Relaxed surfaces of HfNiW3O12 (Pna21)

Miller indices refer to the conventional cell with roughly a = 9.7 Å, b = 9.6 Å, c = 13.3 Å. A slab's termination, or an adsorbate's site, needn't be the most stable one. Unless it was free, the lattice is the bulk crystal's, which may come from another functional.

A (112) slab (8 Hf, 8 Ni, 96 O and 24 W atoms), relaxed in r2SCAN with the first 63 atoms held:
136
Lattice="13.4533 0 0 -0.1084 18.8051 0 0 0 26.3562" pbc="T T F"
O 11.586 8.137 10.927
Ni 0.128 8.379 11.031
Ni 6.863 8.386 11.025
O 4.313 18.213 10.958
O 2.143 8.643 11.121
O 3.344 11.328 11.152
O 1.504 18.402 11.216
O 4.952 8.898 11.316
O 8.26 3.507 11.437
O 10.356 5.539 11.468
O 6.609 1.127 11.624
W 10.19 7.34 11.605
O 5.336 3.72 11.839
W 3.435 9.632 11.769
O 10.735 14.634 11.768
O 12.962 16.525 11.918
W 3.129 0.032 11.961
O 3.256 1.828 12.014
O 0.273 6.596 11.97
O 12.517 0.537 12.2
W 6.816 2.755 12.225
O 9.319 12.119 12.208
O 2.502 4.726 12.262
O 7.5 9.859 12.279
O 6.506 17.159 12.431
O 6.753 7.117 12.612
O 2.881 13.821 12.562
O 10.802 2.811 12.726
W 11.929 15.47 12.848
O -0.044 9.269 12.856
W 1.308 5.786 13.123
O 10.004 7.817 13.327
W 8.243 11.107 13.252
W 11.775 1.481 13.47
O 3.308 9.643 13.565
O 12.963 14.298 13.631
O 3.112 18.181 13.642
O 7.07 2.663 13.948
O 6.971 12.097 13.917
O 2.168 7.017 14.108
O 11.069 16.426 14.102
W 6.727 16.66 14.088
O 0.275 4.831 14.156
O 6.483 14.927 14.167
W 6.509 6.997 14.342
O 12.948 11.556 14.445
W 3.047 13.916 14.366
O 10.698 0.413 14.458
O 13.046 2.122 14.476
W 13.202 9.832 14.497
O 9.215 10.331 14.565
O 8.372 17.124 14.675
O 6.73 5.329 14.801
O 4.864 7.573 14.82
O 4.441 13.003 14.896
O 3.232 15.625 14.884
O 1.65 13.219 15.147
O 5.481 17.465 15.108
O 7.755 7.999 15.171
O 11.757 9.026 15.23
Hf 3.076 8.492 15.285
Hf 9.779 8.474 15.302
O 1.228 9.423 15.453
O 5.385 6.057 7.228
O 0.847 14.829 7.492
O 13.423 3.081 7.702
O 13.036 11.587 7.822
O 6.416 14.437 7.765
O 9.861 18.664 7.821
O 3.68 7.687 8.727
W 4.897 6.469 8.819
W 0.532 15.153 9.132
O -0.061 16.804 9.227
W 0.07 2.679 9.349
W 9.805 0.08 9.504
O 13.209 0.963 9.5
W 13.061 11.814 9.492
W 6.444 14.492 9.457
O 4.128 4.923 9.654
O 6.334 7.13 9.703
O 12.698 13.95 9.713
O 1.342 12.492 9.844
O 9.977 1.901 9.907
O 6.303 16.174 9.906
O 1.771 3.079 9.959
O 11.165 11.968 9.952
O 4.917 13.625 10.045
O 8.113 13.769 9.986
O 2.152 15.038 10.047
O 8.082 18.318 10.012
O 13.316 10.19 10.183
O 12.198 3.605 10.252
O 10.958 17.963 10.351
Hf 2.981 13.319 10.633
O 8.806 7.94 10.73
Hf 9.924 13.226 10.688
Ni 6.338 18.042 10.745
Ni 12.955 18.119 10.653
Hf 3.449 3.651 10.932
Hf 10.295 3.521 10.984
Ni 13.088 13.393 15.333
Ni 6.395 13.213 15.401
Hf 3.486 17.692 15.512
Ni 0.109 3.581 15.642
O 11.164 13.323 15.636
O 4.918 3.42 15.728
Ni 6.952 3.549 15.706
O 8.919 4.128 15.846
Hf 10.141 17.562 15.77
O 1.967 3.269 15.889
O 8.244 13.555 15.9
O 3.631 0.767 16.085
O 11.847 4.226 16.163
O 10.187 6.793 16.207
O 13.338 15.034 16.373
O 1.704 17.364 16.393
O 12.112 17.699 16.439
W 3.543 2.581 16.468
W 10.265 4.948 16.636
O 4.01 9.461 16.647
W 9.818 13.976 16.632
O 9.971 15.802 16.724
O 5.922 11.939 16.757
O 7.19 2.133 16.919
W 0.078 16.686 16.973
O 9.07 18.647 16.971
O 6.934 9.339 17.344
W 5.53 10.35 17.485
O 6.155 18.282 17.585
W 7.604 0.582 17.736
O 3.627 2.794 18.155
O 9.93 13.313 18.202
O 10.076 4.807 18.319
O 0.103 16.626 18.67
O 5.179 10.565 19.144
O 7.878 0.876 19.399

A (112) slab with OH added as an adsorbate (1 H, 8 Hf, 8 Ni, 97 O and 24 W atoms, net moment 0.6 μB), relaxed in r2SCAN with the first 68 atoms held:
138
Lattice="13.4533 0 0 -0.1084 18.8051 0 0 0 26.3562" pbc="T T F"
O 7.878 0.876 5.707
O 5.179 10.565 5.962
O 0.103 16.626 6.437
O 10.076 4.807 6.787
O 9.93 13.313 6.904
O 3.627 2.794 6.952
W 7.604 0.582 7.37
O 6.155 18.282 7.521
W 5.53 10.35 7.621
O 6.934 9.339 7.762
W 0.078 16.686 8.134
O 9.07 18.647 8.136
O 7.19 2.133 8.187
O 5.922 11.939 8.349
O 9.971 15.802 8.382
W 10.265 4.948 8.47
O 4.01 9.461 8.459
W 9.818 13.976 8.474
W 3.543 2.581 8.638
O 13.338 15.034 8.733
O 1.704 17.364 8.713
O 12.112 17.699 8.667
O 11.847 4.226 8.943
O 10.187 6.793 8.9
O 3.631 0.767 9.021
O 1.967 3.269 9.217
O 8.244 13.555 9.206
O 8.919 4.128 9.26
Hf 10.141 17.562 9.336
O 4.918 3.42 9.378
Ni 6.952 3.549 9.4
Ni 0.109 3.581 9.464
O 11.164 13.323 9.47
Hf 3.486 17.692 9.595
O 1.228 9.423 9.654
Ni 6.395 13.213 9.705
Hf 3.076 8.492 9.822
Hf 9.779 8.474 9.805
Ni 13.088 13.393 9.773
O 7.755 7.999 9.935
O 11.757 9.026 9.877
O 1.65 13.219 9.959
O 5.481 17.465 9.998
O 4.441 13.003 10.21
O 3.232 15.625 10.222
O 6.73 5.329 10.305
O 4.864 7.573 10.287
O 8.372 17.124 10.431
O 9.215 10.331 10.541
O 10.698 0.413 10.648
O 13.046 2.122 10.63
W 13.202 9.832 10.609
O 12.948 11.556 10.661
W 3.047 13.916 10.74
W 6.509 6.997 10.765
O 0.275 4.831 10.95
O 6.483 14.927 10.939
O 2.168 7.017 10.998
O 11.069 16.426 11.004
W 6.727 16.66 11.018
O 7.07 2.663 11.158
O 6.971 12.097 11.189
O 3.308 9.643 11.541
O 12.963 14.298 11.475
O 3.112 18.181 11.464
W 11.775 1.481 11.636
O 10.004 7.817 11.78
W 8.243 11.107 11.854
W 1.284 5.815 11.996
O 13.382 9.256 12.235
W 11.944 15.517 12.235
O 10.838 2.796 12.397
O 6.766 7.065 12.492
O 2.9 13.788 12.56
O 6.542 17.129 12.683
O 2.534 4.793 12.825
O 7.489 9.865 12.824
O 12.581 0.535 12.88
W 6.853 2.67 12.904
O 9.3 12.111 12.951
O 13.043 16.55 13.109
O 0.337 6.687 13.175
W 3.096 18.755 13.215
O 3.445 1.723 13.305
O 5.37 3.618 13.328
W 3.488 9.645 13.35
O 10.704 14.721 13.364
O 6.618 1.038 13.525
W 10.205 7.337 13.521
O 10.34 5.566 13.581
O 8.282 3.427 13.657
O 4.967 8.807 13.762
O 3.636 11.344 13.878
O 1.552 18.387 13.916
Ni 6.856 8.224 14.044
O 2.067 8.859 14.023
Ni 0.075 8.633 14.05
Hf 3.461 3.653 14.152
O 11.633 8.1 14.208
O 4.368 18.025 14.172
Hf 10.275 3.581 14.379
O 8.792 7.924 14.382
Hf 9.875 13.306 14.405
Ni 6.394 17.986 14.384
Ni 12.999 18.138 14.395
Hf 3.095 13.293 14.479
O 12.334 3.528 14.687
O 11.122 17.715 14.714
O 10.122 1.633 14.924
O 13.212 10.386 14.865
O 8.217 18.115 14.955
O 1.823 3.042 15.117
O 4.994 13.598 15.148
O 2.365 15.056 15.113
O 11.236 12.275 15.246
O 1.498 12.434 15.242
O 8.125 13.84 15.212
O 6.289 16.198 15.307
O 6.314 7.012 15.392
O 12.997 14.072 15.431
O 4.139 4.851 15.513
W 9.818 18.713 15.462
O 13.221 0.912 15.601
W 13.136 11.986 15.636
W 0.103 2.639 15.693
W 6.463 14.524 15.77
O 0.156 16.941 15.826
W 0.77 15.303 16.022
O 9.842 4.273 16.095
W 4.886 6.4 16.31
O 3.679 7.635 16.347
H 9.749 4.38 17.038
O 9.935 18.619 17.168
O 13.38 3.117 17.317
O 13.148 11.698 17.297
O 6.43 14.464 17.463
O 1.057 15.039 17.678
O 5.373 6.063 17.928

A (112) slab with OH added as an adsorbate (1 H, 8 Hf, 8 Ni, 97 O and 24 W atoms, net moment 0.5 μB), relaxed in r2SCAN with the first 68 atoms held:
138
Lattice="13.4533 0 0 -0.1084 18.8051 0 0 0 26.3562" pbc="T T F"
O 7.878 0.876 5.707
O 5.179 10.565 5.962
O 0.103 16.626 6.437
O 10.076 4.807 6.787
O 9.93 13.313 6.904
O 3.627 2.794 6.952
W 7.604 0.582 7.37
O 6.155 18.282 7.521
W 5.53 10.35 7.621
O 6.934 9.339 7.762
W 0.078 16.686 8.134
O 9.07 18.647 8.136
O 7.19 2.133 8.187
O 5.922 11.939 8.349
O 9.971 15.802 8.382
W 10.265 4.948 8.47
O 4.01 9.461 8.459
W 9.818 13.976 8.474
W 3.543 2.581 8.638
O 13.338 15.034 8.733
O 1.704 17.364 8.713
O 12.112 17.699 8.667
O 11.847 4.226 8.943
O 10.187 6.793 8.9
O 3.631 0.767 9.021
O 1.967 3.269 9.217
O 8.244 13.555 9.206
O 8.919 4.128 9.26
Hf 10.141 17.562 9.336
O 4.918 3.42 9.378
Ni 6.952 3.549 9.4
Ni 0.109 3.581 9.464
O 11.164 13.323 9.47
Hf 3.486 17.692 9.595
O 1.228 9.423 9.654
Ni 6.395 13.213 9.705
Hf 3.076 8.492 9.822
Hf 9.779 8.474 9.805
Ni 13.088 13.393 9.773
O 7.755 7.999 9.935
O 11.757 9.026 9.877
O 1.65 13.219 9.959
O 5.481 17.465 9.998
O 4.441 13.003 10.21
O 3.232 15.625 10.222
O 6.73 5.329 10.305
O 4.864 7.573 10.287
O 8.372 17.124 10.431
O 9.215 10.331 10.541
O 10.698 0.413 10.648
O 13.046 2.122 10.63
W 13.202 9.832 10.609
O 12.948 11.556 10.661
W 3.047 13.916 10.74
W 6.509 6.997 10.765
O 0.275 4.831 10.95
O 6.483 14.927 10.939
O 2.168 7.017 10.998
O 11.069 16.426 11.004
W 6.727 16.66 11.018
O 7.07 2.663 11.158
O 6.971 12.097 11.189
O 3.308 9.643 11.541
O 12.963 14.298 11.475
O 3.112 18.181 11.464
W 11.775 1.481 11.636
O 10.004 7.817 11.78
W 8.243 11.107 11.854
W 1.29 5.816 11.993
O 13.382 9.241 12.233
W 11.873 15.462 12.24
O 10.785 2.821 12.405
O 6.785 7.064 12.491
O 2.873 13.797 12.547
O 6.559 17.178 12.67
O 2.538 4.785 12.807
O 7.46 9.836 12.8
O 12.588 0.557 12.858
W 6.772 2.685 12.886
O 9.262 12.08 12.936
O 5.265 3.609 13.224
O 0.323 6.652 13.18
O 10.572 14.651 13.215
O 12.859 16.523 13.232
W 3.049 18.687 13.242
W 3.458 9.652 13.353
O 6.529 1.062 13.499
O 3.357 1.663 13.459
W 10.147 7.377 13.544
O 8.195 3.466 13.69
O 10.148 5.586 13.842
O 4.961 8.865 13.783
O 3.499 11.349 13.881
O 1.514 18.253 13.918
Ni 6.844 8.31 14.001
Ni 0.088 8.591 14.046
O 2.075 8.777 14
Hf 10.222 3.543 14.143
Hf 3.399 3.627 14.162
O 11.614 8.058 14.195
O 4.327 17.934 14.167
O 8.802 8.077 14.402
Ni 6.351 17.922 14.415
Hf 2.909 13.307 14.491
Ni 12.91 18.124 14.451
Hf 9.804 13.42 14.584
O 7.715 13.539 14.705
O 10.933 18.096 14.7
O 12.116 3.657 14.881
O 13.23 10.234 14.964
O 11.176 12.061 14.997
O 2.105 15.081 15.029
O 1.661 3.211 15.092
O 1.33 12.428 15.215
O 6.303 16.111 15.202
O 8.058 18.347 15.159
O 9.913 1.964 15.278
O 6.324 6.998 15.287
O 4.729 13.614 15.258
O 12.794 14.017 15.299
O 13.207 1.003 15.517
O 4.186 4.768 15.503
W 9.782 0.127 15.633
W 12.964 11.892 15.572
W 6.373 14.395 15.605
W 0.004 2.726 15.739
O 13.343 16.91 15.882
W 0.514 15.247 15.953
O 9.891 14.499 16.146
W 4.954 6.341 16.263
O 3.725 7.544 16.373
H 9.79 14.861 17.024
O 12.877 11.738 17.252
O 6.687 14.259 17.271
O 9.911 18.661 17.301
O 13.386 3.062 17.403
O 0.821 14.887 17.589
O 5.528 5.997 17.85

A (112) slab with OH added as an adsorbate (1 H, 8 Hf, 8 Ni, 97 O and 24 W atoms, net moment 1 μB), relaxed in r2SCAN with the first 68 atoms held:
138
Lattice="13.4533 0 0 -0.1084 18.8051 0 0 0 26.3562" pbc="T T F"
O 7.878 0.876 5.707
O 5.179 10.565 5.962
O 0.103 16.626 6.437
O 10.076 4.807 6.787
O 9.93 13.313 6.904
O 3.627 2.794 6.952
W 7.604 0.582 7.37
O 6.155 18.282 7.521
W 5.53 10.35 7.621
O 6.934 9.339 7.762
W 0.078 16.686 8.134
O 9.07 18.647 8.136
O 7.19 2.133 8.187
O 5.922 11.939 8.349
O 9.971 15.802 8.382
W 10.265 4.948 8.47
O 4.01 9.461 8.459
W 9.818 13.976 8.474
W 3.543 2.581 8.638
O 13.338 15.034 8.733
O 1.704 17.364 8.713
O 12.112 17.699 8.667
O 11.847 4.226 8.943
O 10.187 6.793 8.9
O 3.631 0.767 9.021
O 1.967 3.269 9.217
O 8.244 13.555 9.206
O 8.919 4.128 9.26
Hf 10.141 17.562 9.336
O 4.918 3.42 9.378
Ni 6.952 3.549 9.4
Ni 0.109 3.581 9.464
O 11.164 13.323 9.47
Hf 3.486 17.692 9.595
O 1.228 9.423 9.654
Ni 6.395 13.213 9.705
Hf 3.076 8.492 9.822
Hf 9.779 8.474 9.805
Ni 13.088 13.393 9.773
O 7.755 7.999 9.935
O 11.757 9.026 9.877
O 1.65 13.219 9.959
O 5.481 17.465 9.998
O 4.441 13.003 10.21
O 3.232 15.625 10.222
O 6.73 5.329 10.305
O 4.864 7.573 10.287
O 8.372 17.124 10.431
O 9.215 10.331 10.541
O 10.698 0.413 10.648
O 13.046 2.122 10.63
W 13.202 9.832 10.609
O 12.948 11.556 10.661
W 3.047 13.916 10.74
W 6.509 6.997 10.765
O 0.275 4.831 10.95
O 6.483 14.927 10.939
O 2.168 7.017 10.998
O 11.069 16.426 11.004
W 6.727 16.66 11.018
O 7.07 2.663 11.158
O 6.971 12.097 11.189
O 3.308 9.643 11.541
O 12.963 14.298 11.475
O 3.112 18.181 11.464
W 11.775 1.481 11.636
O 10.004 7.817 11.78
W 8.243 11.107 11.854
W 1.268 5.835 11.994
O 13.358 9.254 12.242
W 11.916 15.498 12.237
O 10.787 2.84 12.373
O 6.761 7.072 12.498
O 2.881 13.846 12.561
O 6.565 17.153 12.685
O 7.467 9.865 12.802
O 12.575 0.576 12.881
W 6.782 2.72 12.881
O 2.512 4.845 12.874
O 9.289 12.092 12.981
O 0.268 6.709 13.116
O 5.28 3.661 13.198
O 12.934 16.553 13.18
W 3.071 18.72 13.227
W 3.499 9.759 13.334
O 10.654 14.707 13.342
O 3.391 1.696 13.401
O 6.518 1.098 13.506
W 10.129 7.401 13.553
O 8.219 3.491 13.674
O 4.949 8.897 13.792
O 3.662 11.47 13.834
O 10.2 5.613 13.852
O 1.534 18.316 13.916
O 2.064 9.025 14.002
Hf 10.256 3.565 14.116
Ni 6.776 8.248 14.052
Hf 3.414 3.635 14.151
O 11.54 8.18 14.204
Ni 0.087 8.655 14.193
O 4.347 17.976 14.166
O 8.735 8.039 14.393
Hf 9.835 13.311 14.42
Ni 6.368 18.03 14.38
Ni 12.968 18.174 14.443
Hf 3.063 13.383 14.486
O 13.17 10.496 14.743
O 10.985 18.044 14.749
O 12.152 3.675 14.836
O 1.694 3.188 15.092
O 2.293 15.143 15.096
O 8.118 18.381 15.066
O 9.977 1.97 15.239
O 1.482 12.497 15.247
O 4.954 13.704 15.177
O 8.089 13.857 15.229
O 11.197 12.316 15.292
O 6.338 16.264 15.324
O 6.141 7.059 15.412
O 12.949 14.109 15.449
W 9.826 0.14 15.609
O 13.203 1.037 15.566
O 4.238 4.657 15.566
W 13.114 12.041 15.621
W 0.022 2.759 15.74
O 0.435 7.765 15.737
W 6.45 14.585 15.792
H 1.405 7.757 15.927
O 0.051 16.973 15.91
O 3.296 7.387 16.047
W 0.715 15.351 16.045
W 4.697 6.369 16.251
O 13.152 11.66 17.264
O 9.867 18.688 17.289
O 13.388 3.142 17.393
O 6.421 14.528 17.485
O 1.044 15.052 17.688
O 5.049 6.24 17.919

A (112) slab with OH added as an adsorbate (1 H, 8 Hf, 8 Ni, 97 O and 24 W atoms, net moment 1 μB), relaxed in r2SCAN with the first 68 atoms held:
138
Lattice="13.4533 0 0 -0.1084 18.8051 0 0 0 26.3562" pbc="T T F"
O 7.878 0.876 5.707
O 5.179 10.565 5.962
O 0.103 16.626 6.437
O 10.076 4.807 6.787
O 9.93 13.313 6.904
O 3.627 2.794 6.952
W 7.604 0.582 7.37
O 6.155 18.282 7.521
W 5.53 10.35 7.621
O 6.934 9.339 7.762
W 0.078 16.686 8.134
O 9.07 18.647 8.136
O 7.19 2.133 8.187
O 5.922 11.939 8.349
O 9.971 15.802 8.382
W 10.265 4.948 8.47
O 4.01 9.461 8.459
W 9.818 13.976 8.474
W 3.543 2.581 8.638
O 13.338 15.034 8.733
O 1.704 17.364 8.713
O 12.112 17.699 8.667
O 11.847 4.226 8.943
O 10.187 6.793 8.9
O 3.631 0.767 9.021
O 1.967 3.269 9.217
O 8.244 13.555 9.206
O 8.919 4.128 9.26
Hf 10.141 17.562 9.336
O 4.918 3.42 9.378
Ni 6.952 3.549 9.4
Ni 0.109 3.581 9.464
O 11.164 13.323 9.47
Hf 3.486 17.692 9.595
O 1.228 9.423 9.654
Ni 6.395 13.213 9.705
Hf 3.076 8.492 9.822
Hf 9.779 8.474 9.805
Ni 13.088 13.393 9.773
O 7.755 7.999 9.935
O 11.757 9.026 9.877
O 1.65 13.219 9.959
O 5.481 17.465 9.998
O 4.441 13.003 10.21
O 3.232 15.625 10.222
O 6.73 5.329 10.305
O 4.864 7.573 10.287
O 8.372 17.124 10.431
O 9.215 10.331 10.541
O 10.698 0.413 10.648
O 13.046 2.122 10.63
W 13.202 9.832 10.609
O 12.948 11.556 10.661
W 3.047 13.916 10.74
W 6.509 6.997 10.765
O 0.275 4.831 10.95
O 6.483 14.927 10.939
O 2.168 7.017 10.998
O 11.069 16.426 11.004
W 6.727 16.66 11.018
O 7.07 2.663 11.158
O 6.971 12.097 11.189
O 3.308 9.643 11.541
O 12.963 14.298 11.475
O 3.112 18.181 11.464
W 11.775 1.481 11.636
O 10.004 7.817 11.78
W 8.243 11.107 11.854
W 1.286 5.82 11.991
O 13.371 9.245 12.233
W 11.912 15.493 12.238
O 10.791 2.843 12.372
O 6.812 7.128 12.497
O 2.902 13.772 12.561
O 7.448 9.829 12.737
O 6.567 17.144 12.687
O 2.542 4.79 12.796
O 12.567 0.577 12.889
W 6.802 2.691 12.885
O 9.292 12.067 12.996
O 0.334 6.669 13.183
O 12.935 16.549 13.173
W 3.082 18.727 13.225
O 5.312 3.634 13.251
W 3.47 9.631 13.347
O 10.666 14.681 13.349
O 3.399 1.703 13.401
O 6.548 1.063 13.496
W 10.183 7.367 13.537
O 8.24 3.453 13.684
O 4.876 8.655 13.658
O 10.198 5.58 13.847
O 3.694 11.319 13.905
O 1.544 18.319 13.909
Ni 6.824 8.362 14.032
O 2.034 8.871 14.025
Hf 10.268 3.535 14.127
Hf 3.429 3.659 14.146
Ni 0.071 8.645 14.052
O 11.632 8.089 14.203
O 4.356 17.981 14.166
O 8.834 8.059 14.374
Hf 9.86 13.278 14.434
Ni 6.379 17.999 14.388
Ni 12.994 18.153 14.444
Hf 3.097 13.273 14.476
O 12.17 3.656 14.844
O 11.014 18.011 14.776
O 13.183 10.37 14.88
O 1.718 3.199 15.1
O 4.988 13.642 15.14
O 2.34 15.03 15.113
O 8.135 18.339 15.071
O 9.998 1.932 15.241
O 6.424 6.983 15.212
O 1.49 12.402 15.208
O 8.125 13.844 15.241
O 6.797 9.579 15.334
O 11.233 12.268 15.279
O 6.337 16.22 15.311
O 4.172 4.855 15.464
O 12.995 14.055 15.463
W 9.841 0.105 15.619
O 13.244 1.02 15.567
W 13.136 11.976 15.648
W 0.048 2.744 15.741
W 6.463 14.54 15.778
O 0.113 16.924 15.876
W 0.76 15.297 16.047
W 5 6.402 16.203
H 6.945 9.117 16.17
O 3.821 7.648 16.34
O 13.178 11.69 17.31
O 9.872 18.665 17.302
O 13.41 3.128 17.395
O 6.409 14.484 17.471
O 1.074 15.021 17.697
O 5.578 6.03 17.771

A (112) slab (8 Hf, 8 Ni, 96 O and 24 W atoms), relaxed in r2SCAN with the first 68 atoms held:
136
Lattice="13.4533 0 0 -0.1084 18.8051 0 0 0 26.3562" pbc="T T F"
O 7.878 0.876 5.707
O 5.179 10.565 5.962
O 0.103 16.626 6.437
O 10.076 4.807 6.787
O 9.93 13.313 6.904
O 3.627 2.794 6.952
W 7.604 0.582 7.37
O 6.155 18.282 7.521
W 5.53 10.35 7.621
O 6.934 9.339 7.762
W 0.078 16.686 8.134
O 9.07 18.647 8.136
O 7.19 2.133 8.187
O 5.922 11.939 8.349
O 9.971 15.802 8.382
W 10.265 4.948 8.47
O 4.01 9.461 8.459
W 9.818 13.976 8.474
W 3.543 2.581 8.638
O 13.338 15.034 8.733
O 1.704 17.364 8.713
O 12.112 17.699 8.667
O 11.847 4.226 8.943
O 10.187 6.793 8.9
O 3.631 0.767 9.021
O 1.967 3.269 9.217
O 8.244 13.555 9.206
O 8.919 4.128 9.26
Hf 10.141 17.562 9.336
O 4.918 3.42 9.378
Ni 6.952 3.549 9.4
Ni 0.109 3.581 9.464
O 11.164 13.323 9.47
Hf 3.486 17.692 9.595
O 1.228 9.423 9.654
Ni 6.395 13.213 9.705
Hf 3.076 8.492 9.822
Hf 9.779 8.474 9.805
Ni 13.088 13.393 9.773
O 7.755 7.999 9.935
O 11.757 9.026 9.877
O 1.65 13.219 9.959
O 5.481 17.465 9.998
O 4.441 13.003 10.21
O 3.232 15.625 10.222
O 6.73 5.329 10.305
O 4.864 7.573 10.287
O 8.372 17.124 10.431
O 9.215 10.331 10.541
O 10.698 0.413 10.648
O 13.046 2.122 10.63
W 13.202 9.832 10.609
O 12.948 11.556 10.661
W 3.047 13.916 10.74
W 6.509 6.997 10.765
O 0.275 4.831 10.95
O 6.483 14.927 10.939
O 2.168 7.017 10.998
O 11.069 16.426 11.004
W 6.727 16.66 11.018
O 7.07 2.663 11.158
O 6.971 12.097 11.189
O 3.308 9.643 11.541
O 12.963 14.298 11.475
O 3.112 18.181 11.464
W 11.775 1.481 11.636
O 10.004 7.817 11.78
W 8.243 11.107 11.854
W 1.278 5.827 11.995
O 13.37 9.254 12.237
W 11.915 15.496 12.236
O 10.792 2.845 12.375
O 6.793 7.071 12.492
O 2.895 13.796 12.561
O 6.568 17.151 12.685
O 2.532 4.82 12.826
O 7.463 9.87 12.808
O 12.572 0.575 12.883
W 6.786 2.705 12.882
O 9.294 12.095 12.972
O 5.286 3.64 13.214
O 0.313 6.687 13.172
O 12.937 16.551 13.175
W 3.075 18.72 13.23
O 10.657 14.701 13.344
O 3.395 1.692 13.421
W 3.468 9.664 13.351
O 6.539 1.08 13.506
W 10.157 7.394 13.548
O 8.219 3.486 13.676
O 4.945 8.829 13.769
O 10.178 5.61 13.851
O 3.597 11.365 13.883
O 1.538 18.309 13.916
Ni 6.818 8.257 14.034
O 2.048 8.866 14.015
Hf 10.246 3.551 14.119
Ni 0.073 8.647 14.051
Hf 3.419 3.65 14.157
O 11.609 8.118 14.202
O 4.351 17.969 14.164
O 8.799 8.089 14.391
Hf 9.857 13.293 14.421
Ni 6.369 18.009 14.384
Ni 12.976 18.161 14.442
Hf 3.061 13.324 14.485
O 10.991 18.021 14.747
O 12.136 3.678 14.859
O 13.207 10.387 14.876
O 1.681 3.202 15.075
O 2.293 15.085 15.085
O 8.117 18.339 15.089
O 9.972 1.941 15.217
O 4.96 13.644 15.153
O 8.104 13.822 15.227
O 11.21 12.247 15.257
O 1.468 12.46 15.255
O 6.331 16.215 15.293
O 6.347 6.987 15.364
O 12.933 14.069 15.443
O 4.2 4.751 15.52
W 9.83 0.115 15.606
O 13.21 1.031 15.56
W 13.114 11.989 15.648
W 0.021 2.754 15.738
W 6.451 14.539 15.769
O 0.058 16.932 15.889
W 0.711 15.306 16.029
W 4.91 6.363 16.276
O 3.666 7.557 16.253
O 13.128 11.701 17.31
O 9.889 18.684 17.288
O 13.406 3.132 17.394
O 6.412 14.495 17.462
O 1.036 15.013 17.674
O 5.376 6.079 17.901

A (112) slab (8 Hf, 8 Ni, 96 O and 24 W atoms), relaxed in HSE06+D4 with the first 68 atoms held:
136
Lattice="13.4533 0 0 -0.1084 18.8051 0 0 0 26.3562" pbc="T T F"
O 7.878 0.876 5.707
O 5.179 10.565 5.962
O 0.103 16.626 6.437
O 10.076 4.807 6.787
O 9.93 13.313 6.904
O 3.627 2.794 6.952
W 7.604 0.582 7.37
O 6.155 18.282 7.521
W 5.53 10.35 7.621
O 6.934 9.339 7.762
W 0.078 16.686 8.134
O 9.07 18.647 8.136
O 7.19 2.133 8.187
O 5.922 11.939 8.349
O 9.971 15.802 8.382
W 10.265 4.948 8.47
O 4.01 9.461 8.459
W 9.818 13.976 8.474
W 3.543 2.581 8.638
O 13.338 15.034 8.733
O 1.704 17.364 8.713
O 12.112 17.699 8.667
O 11.847 4.226 8.943
O 10.187 6.793 8.9
O 3.631 0.767 9.021
O 1.967 3.269 9.217
O 8.244 13.555 9.206
O 8.919 4.128 9.26
Hf 10.141 17.562 9.336
O 4.918 3.42 9.378
Ni 6.952 3.549 9.4
Ni 0.109 3.581 9.464
O 11.164 13.323 9.47
Hf 3.486 17.692 9.595
O 1.228 9.423 9.654
Ni 6.395 13.213 9.705
Hf 3.076 8.492 9.822
Hf 9.779 8.474 9.805
Ni 13.088 13.393 9.773
O 7.755 7.999 9.935
O 11.757 9.026 9.877
O 1.65 13.219 9.959
O 5.481 17.465 9.998
O 4.441 13.003 10.21
O 3.232 15.625 10.222
O 6.73 5.329 10.305
O 4.864 7.573 10.287
O 8.372 17.124 10.431
O 9.215 10.331 10.541
O 10.698 0.413 10.648
O 13.046 2.122 10.63
W 13.202 9.832 10.609
O 12.948 11.556 10.661
W 3.047 13.916 10.74
W 6.509 6.997 10.765
O 0.275 4.831 10.95
O 6.483 14.927 10.939
O 2.168 7.017 10.998
O 11.069 16.426 11.004
W 6.727 16.66 11.018
O 7.07 2.663 11.158
O 6.971 12.097 11.189
O 3.308 9.643 11.541
O 12.963 14.298 11.475
O 3.112 18.181 11.464
W 11.775 1.481 11.636
O 10.004 7.817 11.78
W 8.243 11.107 11.854
W 1.286 5.819 11.98
O 13.371 9.251 12.222
W 11.922 15.498 12.221
O 10.791 2.836 12.367
O 6.785 7.075 12.479
O 2.889 13.811 12.551
O 6.564 17.147 12.673
O 2.547 4.814 12.781
O 7.476 9.886 12.815
O 12.564 0.588 12.879
W 6.785 2.711 12.868
O 9.305 12.093 12.948
O 12.936 16.549 13.149
O 5.285 3.636 13.189
O 0.344 6.664 13.169
W 3.069 18.719 13.22
W 3.475 9.68 13.341
O 10.67 14.707 13.327
O 3.387 1.685 13.404
O 6.541 1.097 13.49
W 10.157 7.384 13.535
O 8.21 3.492 13.662
O 10.168 5.605 13.815
O 4.936 8.842 13.763
O 3.621 11.377 13.854
O 1.542 18.311 13.897
O 2.06 8.905 14.012
Hf 3.417 3.642 14.119
Hf 10.234 3.55 14.102
Ni 6.811 8.24 14.053
Ni 0.077 8.653 14.057
O 11.608 8.086 14.185
O 4.334 17.971 14.153
O 8.81 8.072 14.382
Hf 9.858 13.302 14.391
Ni 6.366 18.008 14.383
Hf 3.061 13.319 14.466
Ni 12.972 18.165 14.45
O 12.119 3.681 14.843
O 13.176 10.406 14.847
O 10.98 18.026 14.754
O 1.655 3.224 15.007
O 4.97 13.638 15.109
O 2.303 15.065 15.109
O 8.124 18.34 15.072
O 9.96 1.934 15.187
O 11.222 12.285 15.233
O 1.462 12.439 15.194
O 8.096 13.821 15.176
O 6.328 16.195 15.287
O 6.311 6.959 15.365
O 4.194 4.725 15.495
O 12.972 14.073 15.451
W 9.821 0.119 15.595
O 13.218 1.065 15.553
W 13.117 11.997 15.62
W 0.019 2.781 15.708
W 6.451 14.523 15.735
O 0.081 16.925 15.886
W 0.729 15.309 16.046
O 3.636 7.504 16.243
W 4.886 6.328 16.269
O 13.146 11.702 17.27
O 9.872 18.705 17.271
O -0.019 3.181 17.351
O 6.417 14.449 17.42
O 1.046 15.021 17.684
O 5.342 6.031 17.886
